Relaxed structures from a DFT study of the gas-phase addition MoO2(acac)2 + NH3 → MoO(acac)2(NH2)(OH); acac: acetylacetonate

They can include metastable forms and fragments. Learned potentials proposed many of the starting structures.

A free molecule (10 C, 17 H, 1 Mo, 1 N and 6 O atoms, singlet), relaxed in ωB97X-D3(BJ):
35
pbc="F F F"
Mo -1.428 -0.759 1.127
C -1.595 2.96 3.267
H -1.432 2.407 4.205
H -1.031 3.901 3.292
H -2.672 3.174 3.195
C -1.189 2.081 2.116
O -1.886 0.998 2.011
C -0.162 2.453 1.262
H 0.356 3.391 1.463
C 0.192 1.733 0.089
C 1.278 2.269 -0.808
H 1.426 3.351 -0.693
H 1.053 2.019 -1.854
H 2.212 1.752 -0.529
O -0.343 0.648 -0.256
C -1.126 -3.143 -1.93
H -1.315 -4.119 -1.458
H -2.08 -2.595 -1.941
H -0.778 -3.297 -2.96
C -0.129 -2.383 -1.097
O -0.51 -2.186 0.147
C 1.078 -1.992 -1.601
H 1.278 -2.246 -2.644
C 2.153 -1.304 -0.893
C 3.392 -1.02 -1.725
H 3.791 -1.955 -2.149
H 3.13 -0.364 -2.571
H 4.158 -0.538 -1.104
O 2.137 -0.947 0.285
N -2.656 -0.456 -0.345
H -3.564 -0.897 -0.403
H -2.428 0.089 -1.163
O 0.172 -0.632 2.075
H 0.983 -0.757 1.521
O -2.465 -1.637 2.072
